Relaxed point defects in PtSiS (Pbca)

Each is one defect in a periodic cell, named by the atoms that it adds and removes. Nearby atoms may have rearranged, and its site needn't be the most stable one. Unless it was free, the lattice is the bulk crystal's, which may come from another functional.

One Pt vacancy (Pt31S32Si32, charge +2), loosely relaxed in r2SCAN+rVV10:
95
Lattice="0 11.6229 0 0 0 -11.7484 -11.5762 5.8114 0" pbc="T T T"
Si -0.636 1.028 -10.952
Si -8.578 9.658 -10.976
Si -6.444 13.267 -11
Si -8.061 15.655 -10.955
Si -2.24 3.951 -10.936
Si -6.387 6.88 -10.905
Si -0.666 6.877 -10.944
Si -2.276 9.799 -10.906
Pt -2.785 1.723 -10.307
Pt -5.854 4.609 -10.317
Pt -0.065 4.662 -10.314
Pt -8.632 7.511 -10.286
Pt -2.836 7.563 -10.311
Pt -0.066 10.454 -10.316
Pt -8.616 13.423 -10.305
S -3.619 11.036 -9.754
S -9.337 5.23 -9.663
S -3.543 5.214 -9.691
S -10.934 8.114 -9.673
S -5.146 8.17 -9.712
S -10.916 13.945 -9.693
S -9.295 11.092 -9.615
S -5.044 13.922 -9.577
S -2.23 2.313 -7.927
S -6.436 5.217 -7.934
S -0.646 5.215 -7.944
S -8.023 8.132 -7.925
S -2.237 8.136 -7.946
S -0.657 11.022 -7.947
S -6.457 11.074 -7.935
S -8.028 13.955 -7.901
Pt -8.747 4.651 -7.296
Pt -2.964 4.651 -7.318
Pt -11.504 7.543 -7.303
Pt -5.716 7.564 -7.33
Pt -8.735 10.462 -7.274
Pt -2.979 10.465 -7.343
Pt -11.498 13.362 -7.316
Pt -5.723 13.354 -7.25
Si -5.134 3.959 -6.671
Si -9.326 6.861 -6.674
Si -3.543 6.867 -6.702
Si -10.923 9.757 -6.681
Si -5.176 9.798 -6.74
Si -9.33 12.673 -6.658
Si -3.534 12.656 -6.679
Si -10.932 15.578 -6.689
Si -0.639 1.838 -5.069
Si -2.241 4.744 -5.082
Si -8.027 4.756 -5.059
Si -6.418 7.657 -5.085
Si -0.644 7.65 -5.081
Si -2.239 10.555 -5.106
Si -8.011 10.571 -5.05
Si -6.445 13.483 -5.026
Pt -2.815 6.951 -4.459
Pt -0.069 4.048 -4.44
Pt -5.852 4.062 -4.424
Pt -8.598 6.967 -4.436
Pt -5.84 9.864 -4.447
Pt -0.07 9.862 -4.449
Pt -8.611 12.776 -4.417
Pt -2.811 12.762 -4.439
S -3.525 9.271 -3.856
S -3.539 3.473 -3.824
S -10.917 6.381 -3.818
S -5.123 6.394 -3.818
S -9.325 9.29 -3.803
S -10.924 12.194 -3.821
S -5.119 12.205 -3.771
S -9.338 15.103 -3.812
S -6.428 3.472 -2.052
S -0.659 3.457 -2.074
S -7.997 6.378 -2.078
S -2.236 6.376 -2.075
S -0.643 9.266 -2.063
S -2.225 12.198 -2.073
S -6.439 9.258 -1.951
S -8.047 12.206 -2.042
Pt -2.904 9.847 -1.472
Pt -2.945 4.055 -1.442
Pt -11.499 6.939 -1.446
Pt -5.696 6.943 -1.419
Pt -8.787 9.87 -1.45
Pt -11.52 12.768 -1.443
Pt -5.717 12.811 -1.39
Pt -8.758 15.678 -1.446
Si -5.009 10.623 -1.147
Si -3.477 1.859 -0.796
Si -5.107 4.753 -0.801
Si -9.329 7.572 -0.836
Si -3.514 7.634 -0.8
Si -10.99 10.564 -0.833
Si -9.364 13.479 -0.812
Si -10.937 16.356 -0.805

One Si vacancy (Pt32S32Si31, charge +2), relaxed in r2SCAN+rVV10:
95
Lattice="0 11.6229 0 0 0 -11.7484 -11.5762 5.8114 0" pbc="T T T"
Si -0.582 6.88 -10.966
Si -6.453 12.759 -10.97
Si -0.626 1.07 -10.947
Si -2.238 4.005 -10.933
Si -8.038 9.841 -10.942
Si -2.22 9.784 -10.94
Si -8.046 15.596 -10.935
S -6.302 6.99 -10.82
Pt -2.801 1.79 -10.305
Pt -5.846 4.674 -10.32
Pt -0.056 4.68 -10.31
Pt -8.577 7.59 -10.326
Pt -2.739 7.554 -10.297
Pt -0.056 10.491 -10.307
Pt -5.866 10.563 -10.315
Pt -8.614 13.379 -10.302
S -9.311 5.247 -9.674
S -3.539 5.268 -9.66
S -10.832 8.155 -9.72
S -3.558 10.999 -9.679
S -9.338 11.062 -9.664
S -10.921 13.973 -9.681
S -5.143 14.048 -9.726
S -2.216 2.34 -7.934
S -0.643 5.234 -7.923
S -6.43 5.251 -7.881
S -2.282 8.144 -7.923
S -7.977 8.166 -7.911
S -6.429 11.06 -7.929
S -0.646 11.055 -7.931
S -8.026 13.968 -7.919
Pt -8.742 4.668 -7.294
Pt -2.949 4.661 -7.284
Pt -11.473 7.575 -7.309
Pt -8.737 10.487 -7.295
Pt -2.964 10.475 -7.3
Pt -11.506 13.378 -7.302
Pt -5.709 13.401 -7.293
Pt -5.729 7.516 -7.185
Si -9.3 6.886 -6.681
Si -10.912 9.785 -6.673
Si -5.136 9.764 -6.676
Si -9.326 12.694 -6.671
Si -3.524 12.693 -6.68
Si -10.927 15.595 -6.68
Si -5.123 3.978 -6.646
Si -3.527 6.858 -6.632
Si -0.633 1.86 -5.071
Si -0.638 7.67 -5.059
Si -8.026 10.585 -5.053
Si -2.235 10.572 -5.064
Si -6.425 13.483 -5.053
Si -8.028 4.756 -5.048
Si -2.231 4.758 -5.046
Si -6.441 7.712 -4.954
Pt -5.85 4.065 -4.4
Pt -0.056 4.066 -4.43
Pt -8.603 6.973 -4.424
Pt -2.805 6.969 -4.399
Pt -5.842 9.903 -4.418
Pt -0.063 9.879 -4.435
Pt -8.604 12.793 -4.43
Pt -2.806 12.783 -4.438
S -3.536 3.485 -3.801
S -10.909 6.398 -3.82
S -9.325 9.303 -3.808
S -3.536 9.308 -3.803
S -10.909 12.208 -3.808
S -5.119 12.216 -3.801
S -9.335 15.113 -3.802
S -5.126 6.416 -3.696
S -0.646 3.481 -2.056
S -2.217 6.383 -2.056
S -0.647 9.3 -2.06
S -8.02 12.206 -2.059
S -2.224 12.193 -2.062
S -6.442 3.464 -2.049
S -8.022 6.391 -2.039
S -6.437 9.29 -2.035
Pt -2.945 4.047 -1.43
Pt -5.697 6.929 -1.392
Pt -11.496 6.969 -1.44
Pt -8.745 9.88 -1.433
Pt -2.949 9.865 -1.429
Pt -11.494 12.785 -1.447
Pt -5.706 12.768 -1.43
Pt -8.745 15.686 -1.429
Si -3.513 1.831 -0.806
Si -5.114 4.704 -0.819
Si -3.483 7.646 -0.791
Si -9.327 7.671 -0.819
Si -5.124 10.549 -0.797
Si -10.92 10.567 -0.816
Si -9.319 13.477 -0.811
Si -10.922 16.383 -0.806

One Si vacancy (Pt32S32Si31, charge -4), loosely relaxed in r2SCAN+rVV10:
95
Lattice="0 11.6229 0 0 0 -11.7484 -11.5762 5.8114 0" pbc="T T T"
Si -7.966 4.013 -10.96
Si -0.647 1.074 -10.922
Si -2.282 3.962 -10.936
Si -0.663 6.866 -10.935
Si -8.007 9.676 -10.933
Si -2.253 9.76 -10.929
Si -6.413 12.668 -10.911
Pt -2.835 1.728 -10.315
Pt -5.846 4.608 -10.324
Pt -0.093 4.65 -10.318
Pt -8.656 7.576 -10.272
Pt -2.834 7.573 -10.305
Pt -5.852 10.438 -10.31
Pt -0.066 10.473 -10.316
Pt -8.595 13.392 -10.326
S -5.186 8.075 -9.757
S -9.315 5.242 -9.713
S -3.575 5.231 -9.699
S -9.317 11.024 -9.709
S -3.539 11.026 -9.678
S -10.91 13.951 -9.697
S -11.01 8.15 -9.635
S -5.113 13.888 -9.629
S -6.446 5.231 -8.003
S -8.023 8.13 -7.967
S -2.259 2.317 -7.909
S -0.656 5.234 -7.936
S -2.229 8.144 -7.926
S -6.447 11.021 -7.938
S -0.651 11.037 -7.933
S -8.021 13.944 -7.942
Pt -5.706 7.574 -7.358
Pt -8.754 4.669 -7.323
Pt -2.978 4.659 -7.325
Pt -11.526 7.561 -7.293
Pt -8.758 10.455 -7.318
Pt -2.965 10.469 -7.298
Pt -5.716 13.344 -7.302
Pt -11.497 13.378 -7.306
Si -5.171 3.971 -6.723
Si -9.319 6.885 -6.692
Si -3.559 6.871 -6.71
Si -10.937 9.773 -6.688
Si -5.146 9.751 -6.704
Si -9.319 12.67 -6.695
Si -3.551 12.671 -6.667
Si -10.921 15.591 -6.686
Si -8.029 4.748 -5.086
Si -2.257 4.744 -5.08
Si -6.411 7.609 -5.113
Si -0.645 7.659 -5.065
Si -8.032 10.538 -5.075
Si -2.254 10.557 -5.055
Si -6.429 13.451 -5.061
Si -0.641 1.832 -5.046
Pt -5.863 4.044 -4.48
Pt -2.822 6.957 -4.47
Pt -0.075 4.055 -4.441
Pt -8.597 6.95 -4.444
Pt -5.861 9.839 -4.45
Pt -0.068 9.874 -4.44
Pt -8.604 12.755 -4.45
Pt -2.824 12.769 -4.426
S -5.122 6.341 -3.899
S -3.557 3.483 -3.824
S -10.915 6.394 -3.791
S -9.334 9.284 -3.825
S -3.546 9.279 -3.814
S -10.924 12.205 -3.816
S -5.136 12.189 -3.803
S -9.329 15.098 -3.843
S -6.426 3.51 -2.057
S -0.646 3.495 -2.054
S -6.436 9.289 -2.055
S -8.019 12.221 -2.064
S -7.996 6.416 -2.045
S -2.247 6.417 -2.036
S -0.649 9.31 -2.046
S -2.243 12.24 -2.049
Pt -5.695 7.036 -1.457
Pt -2.99 4.087 -1.426
Pt -11.474 6.983 -1.41
Pt -8.746 9.873 -1.432
Pt -2.964 9.882 -1.42
Pt -11.492 12.777 -1.426
Pt -5.709 12.785 -1.417
Pt -8.746 15.696 -1.445
Si -3.551 1.882 -0.797
Si -5.193 4.878 -0.753
Si -3.609 7.669 -0.777
Si -10.915 10.564 -0.798
Si -5.149 10.557 -0.79
Si -9.309 13.491 -0.809
Si -10.907 16.396 -0.8
Si -9.264 7.649 -0.738

One Si vacancy (Pt32S32Si31, charge +1, atomic moments summing to 0.8 μB), relaxed in r2SCAN+rVV10:
95
Lattice="0 11.6229 0 0 0 -11.7484 -11.5762 5.8114 0" pbc="T T T"
Si -0.649 1.037 -10.965
Si -2.233 3.985 -10.957
Si -6.445 12.676 -10.957
Si -8.008 15.597 -10.954
Si -0.668 6.887 -10.935
Si -8.062 9.809 -10.913
Si -2.263 9.772 -10.937
Pt -5.809 4.64 -10.365
Pt -2.815 1.771 -10.321
Pt -0.055 4.669 -10.322
Pt -8.674 7.607 -10.253
Pt -2.869 7.569 -10.314
Pt -5.868 10.455 -10.305
Pt -0.071 10.468 -10.317
Pt -8.609 13.389 -10.316
S -5.306 8.045 -9.809
S -9.309 5.225 -9.686
S -3.534 5.232 -9.694
S -10.881 8.15 -9.721
S -3.563 11.047 -9.69
S -9.341 11.075 -9.669
S -10.923 13.963 -9.697
S -5.142 14.014 -9.748
S -6.442 5.25 -7.963
S -2.226 2.338 -7.94
S -0.648 5.23 -7.937
S -2.257 8.144 -7.94
S -8.025 8.156 -7.89
S -0.649 11.044 -7.939
S -6.437 11.051 -7.927
S -8.026 13.967 -7.932
Pt -8.747 4.663 -7.304
Pt -2.96 4.663 -7.312
Pt -5.719 7.55 -7.31
Pt -11.485 7.559 -7.312
Pt -8.751 10.479 -7.295
Pt -2.969 10.47 -7.312
Pt -11.508 13.378 -7.317
Pt -5.713 13.395 -7.323
Si -5.147 3.991 -6.694
Si -9.314 6.865 -6.659
Si -3.544 6.871 -6.681
Si -10.926 9.779 -6.678
Si -5.144 9.762 -6.688
Si -9.328 12.691 -6.684
Si -3.536 12.685 -6.694
Si -10.928 15.587 -6.684
Si -0.643 1.854 -5.067
Si -8.035 4.755 -5.057
Si -2.244 4.751 -5.069
Si -0.649 7.656 -5.073
Si -8.029 10.562 -5.056
Si -2.248 10.557 -5.073
Si -6.43 13.467 -5.076
Si -6.433 7.663 -5.041
Pt -2.817 12.772 -4.451
Pt -5.858 4.059 -4.432
Pt -0.066 4.061 -4.436
Pt -8.605 6.962 -4.41
Pt -2.826 6.958 -4.425
Pt -5.852 9.868 -4.429
Pt -0.074 9.866 -4.439
Pt -8.606 12.776 -4.441
S -3.545 3.475 -3.826
S -10.919 6.387 -3.82
S -9.331 9.292 -3.804
S -3.548 9.29 -3.814
S -10.921 12.202 -3.813
S -5.13 12.196 -3.825
S -9.341 15.1 -3.817
S -5.138 6.386 -3.739
S -6.445 3.45 -2.078
S -0.64 3.473 -2.062
S -2.231 6.385 -2.061
S -0.659 9.283 -2.059
S -8.026 12.186 -2.062
S -2.234 12.194 -2.073
S -8.027 6.38 -1.989
S -6.431 9.244 -2.011
Pt -2.948 4.044 -1.455
Pt -5.705 6.917 -1.414
Pt -11.502 6.957 -1.444
Pt -8.744 9.861 -1.416
Pt -2.962 9.862 -1.437
Pt -11.505 12.771 -1.434
Pt -5.712 12.752 -1.446
Pt -8.748 15.667 -1.445
Si -3.531 1.833 -0.826
Si -5.119 4.706 -0.836
Si -3.543 7.649 -0.813
Si -9.341 7.658 -0.782
Si -5.135 10.542 -0.792
Si -10.921 10.568 -0.816
Si -9.325 13.462 -0.812
Si -10.927 16.361 -0.814

One Si vacancy (Pt32S32Si31, charge -3, atomic moments summing to 0.8 μB), relaxed in r2SCAN+rVV10:
95
Lattice="0 11.6229 0 0 0 -11.7484 -11.5762 5.8114 0" pbc="T T T"
Si -7.971 4.001 -10.962
Si -0.645 1.069 -10.926
Si -2.271 3.963 -10.938
Si -0.663 6.869 -10.934
Si -8.011 9.701 -10.933
Si -2.255 9.762 -10.928
Si -6.418 12.667 -10.917
Pt -2.831 1.736 -10.314
Pt -5.832 4.617 -10.343
Pt -0.086 4.652 -10.318
Pt -8.65 7.591 -10.28
Pt -2.842 7.573 -10.308
Pt -5.851 10.442 -10.306
Pt -0.066 10.472 -10.317
Pt -8.597 13.392 -10.326
S -5.198 8.079 -9.751
S -9.308 5.244 -9.715
S -3.565 5.232 -9.7
S -9.319 11.032 -9.704
S -3.541 11.03 -9.678
S -10.911 13.954 -9.697
S -10.992 8.146 -9.647
S -5.12 13.908 -9.645
S -6.442 5.238 -7.997
S -8.019 8.137 -7.958
S -2.254 2.323 -7.913
S -0.656 5.235 -7.936
S -2.232 8.144 -7.931
S -6.445 11.027 -7.937
S -0.65 11.039 -7.936
S -8.022 13.95 -7.942
Pt -8.751 4.671 -7.324
Pt -2.975 4.662 -7.319
Pt -11.523 7.562 -7.297
Pt -5.706 7.569 -7.342
Pt -8.756 10.46 -7.316
Pt -2.964 10.47 -7.301
Pt -11.499 13.381 -7.31
Pt -5.716 13.356 -7.307
Si -5.169 3.977 -6.715
Si -9.319 6.886 -6.692
Si -3.552 6.875 -6.703
Si -10.935 9.775 -6.687
Si -5.144 9.755 -6.702
Si -9.321 12.675 -6.696
Si -3.548 12.676 -6.672
Si -10.921 15.593 -6.686
Si -0.641 1.836 -5.05
Si -2.255 4.747 -5.076
Si -8.032 4.752 -5.083
Si -6.42 7.625 -5.095
Si -0.645 7.658 -5.068
Si -8.033 10.543 -5.074
Si -2.253 10.559 -5.058
Si -6.429 13.457 -5.068
Pt -5.863 4.051 -4.464
Pt -2.823 6.958 -4.454
Pt -0.074 4.057 -4.44
Pt -8.602 6.953 -4.441
Pt -5.859 9.849 -4.446
Pt -0.071 9.872 -4.44
Pt -8.605 12.761 -4.45
Pt -2.823 12.771 -4.429
S -3.555 3.483 -3.824
S -10.917 6.392 -3.795
S -5.129 6.369 -3.841
S -9.335 9.284 -3.824
S -3.55 9.285 -3.812
S -10.922 12.205 -3.817
S -5.136 12.193 -3.807
S -9.333 15.099 -3.839
S -6.434 3.488 -2.07
S -0.645 3.489 -2.054
S -8.021 12.214 -2.066
S -2.24 12.226 -2.05
S -8.013 6.404 -2.046
S -2.244 6.408 -2.042
S -6.441 9.279 -2.044
S -0.652 9.303 -2.048
Pt -2.981 4.071 -1.434
Pt -11.479 6.977 -1.415
Pt -5.71 6.983 -1.447
Pt -8.748 9.875 -1.434
Pt -2.967 9.873 -1.421
Pt -11.494 12.776 -1.426
Pt -5.71 12.775 -1.422
Pt -8.748 15.689 -1.449
Si -3.547 1.866 -0.799
Si -5.175 4.818 -0.775
Si -3.595 7.659 -0.785
Si -10.917 10.564 -0.8
Si -5.149 10.552 -0.788
Si -9.312 13.484 -0.81
Si -10.911 16.389 -0.802
Si -9.275 7.654 -0.746

One S vacancy (Pt32S31Si32, charge +2), loosely relaxed in r2SCAN+rVV10:
95
Lattice="0 11.6229 0 0 0 -11.7484 -11.5762 5.8114 0" pbc="T T T"
Si -7.854 9.607 -11.119
Si -8.019 4.035 -10.967
Si -2.306 3.968 -10.984
Si -0.674 6.869 -10.954
Si -0.629 1.077 -10.938
Si -6.401 6.871 -10.936
Si -2.252 9.787 -10.949
Si -6.441 12.741 -10.95
Pt -2.806 1.767 -10.309
Pt -0.156 4.641 -10.307
Pt -5.852 4.661 -10.314
Pt -8.602 7.588 -10.315
Pt -2.827 7.582 -10.311
Pt -5.904 10.5 -10.295
Pt -0.075 10.476 -10.315
Pt -8.597 13.444 -10.32
S -9.333 5.234 -9.685
S -3.537 5.244 -9.691
S -10.896 8.172 -9.678
S -5.128 8.159 -9.675
S -3.57 11.065 -9.699
S -10.897 13.878 -9.688
S -5.111 13.965 -9.685
S -0.603 5.221 -7.951
S -2.228 2.328 -7.929
S -6.432 5.231 -7.931
S -8.024 8.14 -7.896
S -2.232 8.142 -7.935
S -0.655 11.031 -7.939
S -6.469 11.055 -7.921
S -8.021 13.948 -7.941
Pt -8.751 4.648 -7.3
Pt -2.955 4.655 -7.313
Pt -11.504 7.546 -7.304
Pt -5.712 7.561 -7.307
Pt -2.972 10.474 -7.316
Pt -11.501 13.363 -7.312
Pt -5.713 13.383 -7.311
Pt -8.735 10.42 -7.246
Si -5.134 3.967 -6.677
Si -9.336 6.851 -6.668
Si -3.532 6.868 -6.685
Si -10.93 9.749 -6.665
Si -5.14 9.772 -6.693
Si -9.33 12.656 -6.7
Si -3.539 12.684 -6.683
Si -10.934 15.576 -6.679
Si -0.649 1.839 -5.064
Si -8.032 4.747 -5.061
Si -2.247 4.753 -5.071
Si -6.429 7.647 -5.061
Si -0.647 7.654 -5.071
Si -2.249 10.563 -5.074
Si -6.431 13.481 -5.068
Si -8.024 10.601 -5.003
Pt -5.855 4.063 -4.436
Pt -0.078 4.054 -4.434
Pt -8.61 6.955 -4.431
Pt -2.822 6.962 -4.445
Pt -5.861 9.872 -4.443
Pt -0.076 9.865 -4.438
Pt -8.617 12.789 -4.446
Pt -2.823 12.771 -4.441
S -3.551 3.478 -3.822
S -10.926 6.385 -3.808
S -5.131 6.391 -3.805
S -9.342 9.289 -3.823
S -3.56 9.289 -3.828
S -10.926 12.203 -3.813
S -5.138 12.205 -3.814
S -9.343 15.097 -3.812
S -6.448 3.475 -2.063
S -0.665 3.47 -2.073
S -8.029 6.386 -2.055
S -2.245 6.394 -2.072
S -0.669 9.281 -2.062
S -8.033 12.207 -2.064
S -2.239 12.199 -2.067
S -6.445 9.292 -2.046
Pt -2.968 4.062 -1.459
Pt -11.513 6.952 -1.435
Pt -5.712 6.961 -1.432
Pt -8.78 9.876 -1.44
Pt -2.97 9.872 -1.442
Pt -11.516 12.769 -1.436
Pt -5.714 12.777 -1.436
Pt -8.756 15.675 -1.437
Si -3.533 1.841 -0.817
Si -5.141 4.748 -0.822
Si -9.35 7.638 -0.827
Si -3.536 7.66 -0.811
Si -10.982 10.556 -0.795
Si -5.129 10.581 -0.807
Si -9.34 13.453 -0.804
Si -10.942 16.358 -0.811

One S vacancy (Pt32S31Si32, charge +1, atomic moments summing to 0.6 μB), loosely relaxed in r2SCAN+rVV10:
95
Lattice="0 11.6229 0 0 0 -11.7484 -11.5762 5.8114 0" pbc="T T T"
Si -2.275 3.966 -10.965
Si -8.048 9.777 -10.976
Si -6.438 12.716 -10.951
Si -8.025 15.634 -10.959
Si -0.629 1.069 -10.936
Si -6.428 6.886 -10.939
Si -0.654 6.861 -10.949
Si -2.251 9.781 -10.948
Pt -2.805 1.761 -10.308
Pt -0.109 4.643 -10.307
Pt -5.857 4.665 -10.315
Pt -8.616 7.592 -10.305
Pt -2.822 7.574 -10.314
Pt -5.911 10.489 -10.308
Pt -0.072 10.469 -10.314
Pt -8.597 13.413 -10.327
S -9.331 5.232 -9.688
S -3.538 5.241 -9.693
S -10.904 8.16 -9.674
S -5.134 8.156 -9.685
S -3.569 11.054 -9.702
S -10.897 13.894 -9.693
S -5.114 13.959 -9.691
S -0.612 5.22 -7.951
S -2.23 2.327 -7.929
S -6.436 5.227 -7.934
S -8.024 8.136 -7.9
S -2.233 8.139 -7.937
S -6.467 11.048 -7.932
S -0.653 11.029 -7.94
S -8.022 13.94 -7.946
Pt -8.752 4.645 -7.304
Pt -2.956 4.656 -7.313
Pt -11.505 7.547 -7.305
Pt -5.712 7.56 -7.311
Pt -8.741 10.427 -7.277
Pt -2.971 10.472 -7.321
Pt -11.502 13.362 -7.316
Pt -5.713 13.378 -7.316
Si -5.136 3.964 -6.681
Si -9.334 6.851 -6.672
Si -3.534 6.868 -6.687
Si -10.929 9.755 -6.674
Si -5.145 9.776 -6.695
Si -9.329 12.653 -6.71
Si -3.54 12.68 -6.685
Si -10.933 15.575 -6.682
Si -0.646 1.84 -5.063
Si -8.033 4.745 -5.063
Si -2.244 4.751 -5.069
Si -6.428 7.646 -5.065
Si -0.645 7.653 -5.073
Si -2.25 10.561 -5.076
Si -6.43 13.475 -5.073
Si -8.026 10.588 -5.03
Pt -8.614 12.782 -4.453
Pt -5.855 4.058 -4.438
Pt -0.074 4.054 -4.436
Pt -8.608 6.954 -4.434
Pt -2.821 6.962 -4.445
Pt -5.861 9.868 -4.444
Pt -0.075 9.866 -4.439
Pt -2.822 12.77 -4.441
S -3.547 3.478 -3.818
S -10.922 6.386 -3.806
S -5.13 6.388 -3.809
S -9.335 9.289 -3.834
S -3.559 9.29 -3.827
S -10.923 12.202 -3.817
S -5.136 12.202 -3.816
S -9.34 15.094 -3.816
S -6.443 3.477 -2.061
S -0.653 3.477 -2.06
S -8.03 6.388 -2.052
S -2.241 6.396 -2.068
S -6.448 9.291 -2.056
S -0.665 9.286 -2.062
S -8.026 12.205 -2.071
S -2.235 12.203 -2.063
Pt -2.96 4.063 -1.448
Pt -11.502 6.957 -1.431
Pt -5.714 6.963 -1.433
Pt -8.763 9.874 -1.442
Pt -2.971 9.873 -1.441
Pt -11.507 12.771 -1.437
Pt -5.71 12.774 -1.439
Pt -8.752 15.674 -1.437
Si -3.532 1.843 -0.811
Si -5.139 4.753 -0.816
Si -9.333 7.657 -0.811
Si -3.537 7.661 -0.81
Si -10.942 10.562 -0.788
Si -5.145 10.566 -0.804
Si -9.331 13.45 -0.808
Si -10.936 16.362 -0.81

One interstitial Pt atom (Pt33S32Si32, charge +4), loosely relaxed in r2SCAN+rVV10:
97
Lattice="0 11.6229 0 0 0 -11.7484 -11.5762 5.8114 0" pbc="T T T"
Pt -4.144 6.183 -11.329
Si -6.47 12.633 -10.956
Si -8.13 15.566 -10.96
Si -0.628 1.084 -10.935
Si -2.163 3.875 -10.927
Si -6.56 6.834 -10.944
Si -0.537 6.926 -10.887
Si -8.056 9.776 -10.947
Si -2.19 9.938 -10.935
Pt -2.821 1.706 -10.323
Pt -5.955 4.529 -10.319
Pt -0.05 4.68 -10.284
Pt -8.657 7.565 -10.302
Pt -5.86 10.424 -10.326
Pt -0.04 10.522 -10.294
Pt -8.616 13.354 -10.302
Pt -2.594 7.782 -10.135
S -9.334 5.245 -9.672
S -5.153 8.104 -9.681
S -10.927 8.173 -9.676
S -9.33 11.05 -9.672
S -3.563 11.045 -9.662
S -5.164 13.877 -9.706
S -3.552 4.89 -9.56
S -10.848 13.998 -9.644
S -6.439 5.21 -7.951
S -2.23 2.319 -7.914
S -0.636 5.247 -7.895
S -8.031 8.139 -7.938
S -2.16 8.222 -7.893
S -6.436 11.026 -7.948
S -0.637 11.07 -7.918
S -8.014 13.947 -7.93
Pt -5.717 7.541 -7.351
Pt -2.939 4.644 -7.258
Pt -8.749 4.661 -7.315
Pt -11.504 7.574 -7.292
Pt -8.745 10.469 -7.303
Pt -2.954 10.488 -7.295
Pt -11.468 13.392 -7.293
Pt -5.716 13.351 -7.324
Si -5.143 3.934 -6.686
Si -9.33 6.87 -6.684
Si -3.535 6.874 -6.718
Si -10.913 9.773 -6.656
Si -5.135 9.764 -6.691
Si -9.304 12.681 -6.671
Si -3.545 12.69 -6.663
Si -10.913 15.608 -6.665
Si -8.051 4.755 -5.081
Si -6.45 7.679 -5.088
Si -0.613 7.688 -5.057
Si -8.039 10.565 -5.062
Si -2.225 10.601 -5.061
Si -6.444 13.457 -5.082
Si -0.647 1.87 -5.05
Si -2.228 4.766 -5.023
Pt -5.874 4.053 -4.458
Pt -2.806 6.999 -4.487
Pt -0.065 4.076 -4.405
Pt -8.618 6.97 -4.448
Pt -5.857 9.877 -4.446
Pt -0.063 9.901 -4.424
Pt -8.61 12.774 -4.432
Pt -2.826 12.793 -4.42
S -5.144 6.39 -3.869
S -3.564 3.497 -3.786
S -10.926 6.408 -3.803
S -9.34 9.291 -3.813
S -3.546 9.324 -3.833
S -10.913 12.214 -3.787
S -5.144 12.197 -3.819
S -9.35 15.105 -3.829
S -6.553 3.385 -2.161
S -2.195 6.414 -2.19
S -8.075 6.385 -2.073
S -6.455 9.284 -2.067
S -0.646 9.322 -2.056
S -8.049 12.183 -2.063
S -2.253 12.22 -2.053
S -0.693 3.5 -2.023
Pt -5.823 6.938 -1.519
Pt -5.742 12.747 -1.451
Pt -8.794 15.676 -1.453
Pt -3.026 4.092 -1.411
Pt -11.522 6.984 -1.435
Pt -8.765 9.871 -1.441
Pt -2.934 9.927 -1.435
Pt -11.513 12.798 -1.424
Si -3.524 7.741 -1.152
Si -5.332 4.592 -0.928
Si -3.576 1.832 -0.798
Si -9.356 7.671 -0.806
Si -10.933 10.579 -0.796
Si -5.153 10.56 -0.816
Si -9.333 13.454 -0.797
Si -10.935 16.405 -0.8

One interstitial Pt atom (Pt33S32Si32, charge -2), relaxed in r2SCAN+rVV10:
97
Lattice="0 11.6229 0 0 0 -11.7484 -11.5762 5.8114 0" pbc="T T T"
Si -0.918 6.655 -11.159
Si -0.653 1.136 -10.971
Si -2.29 3.95 -10.952
Si -6.461 6.863 -10.987
Si -8.049 9.797 -10.951
Si -6.406 12.641 -10.963
Si -8.044 15.61 -10.959
Si -2.256 9.644 -10.928
Pt -3.127 7.314 -10.573
Pt -2.83 1.738 -10.326
Pt -5.879 4.643 -10.338
Pt -0.102 4.62 -10.349
Pt -8.62 7.581 -10.344
Pt -5.851 10.439 -10.329
Pt -0.056 10.632 -10.348
Pt -8.544 13.379 -10.333
S -3.594 5.145 -9.656
S -9.295 5.329 -9.719
S -5.177 8.099 -9.698
S -10.915 8.162 -9.678
S -3.529 10.966 -9.687
S -9.354 11.081 -9.713
S -5.13 13.918 -9.699
Pt -0.914 8.194 -9.554
S -10.357 14.375 -9.236
S -8.036 8.149 -7.961
S -2.219 2.334 -7.943
S -6.44 5.226 -7.947
S -0.652 5.231 -7.924
S -6.427 11.037 -7.948
S -0.637 11.073 -7.885
S -7.927 13.957 -7.892
S -2.203 8.248 -7.593
Pt -2.965 4.647 -7.308
Pt -8.738 4.682 -7.28
Pt -11.498 7.566 -7.305
Pt -5.733 7.558 -7.331
Pt -8.744 10.472 -7.322
Pt -5.685 13.368 -7.295
Pt -2.965 10.504 -7.244
Pt -11.446 13.334 -7.126
Si -5.137 3.961 -6.688
Si -3.584 6.839 -6.667
Si -9.324 6.887 -6.69
Si -10.931 9.782 -6.692
Si -5.148 9.771 -6.688
Si -9.262 12.677 -6.661
Si -3.52 12.709 -6.68
Si -10.902 15.597 -6.624
Si -0.647 1.853 -5.071
Si -2.247 4.736 -5.072
Si -8.039 4.754 -5.056
Si -6.454 7.658 -5.095
Si -8.033 10.557 -5.08
Si -6.414 13.46 -5.064
Si -0.679 7.639 -4.975
Si -2.246 10.575 -5.023
Pt -5.867 4.054 -4.445
Pt -0.071 4.056 -4.444
Pt -2.859 6.919 -4.431
Pt -8.623 6.966 -4.448
Pt -5.868 9.859 -4.447
Pt -0.089 9.869 -4.393
Pt -8.578 12.762 -4.426
Pt -2.813 12.786 -4.429
S -3.561 3.476 -3.832
S -10.932 6.393 -3.823
S -5.175 6.378 -3.848
S -9.34 9.293 -3.834
S -3.562 9.278 -3.829
S -10.897 12.187 -3.813
S -5.122 12.189 -3.82
S -9.341 15.092 -3.818
S -6.469 3.456 -2.067
S -0.685 3.483 -2.08
S -8.103 6.383 -2.081
S -2.269 6.366 -2.14
S -6.469 9.291 -2.076
S -2.242 12.205 -2.054
S -0.661 9.283 -2.029
S -8.04 12.212 -2.045
Pt -5.798 6.939 -1.527
Pt -11.512 6.999 -1.465
Pt -2.976 9.833 -1.452
Pt -8.764 9.878 -1.454
Pt -11.523 12.731 -1.493
Pt -2.996 4.045 -1.445
Pt -5.705 12.753 -1.447
Pt -8.788 15.673 -1.442
Si -3.641 7.622 -0.971
Si -3.543 1.831 -0.812
Si -5.176 4.754 -0.836
Si -9.347 7.677 -0.825
Si -10.943 10.541 -0.832
Si -5.136 10.539 -0.816
Si -9.364 13.464 -0.781
Si -10.945 16.416 -0.808
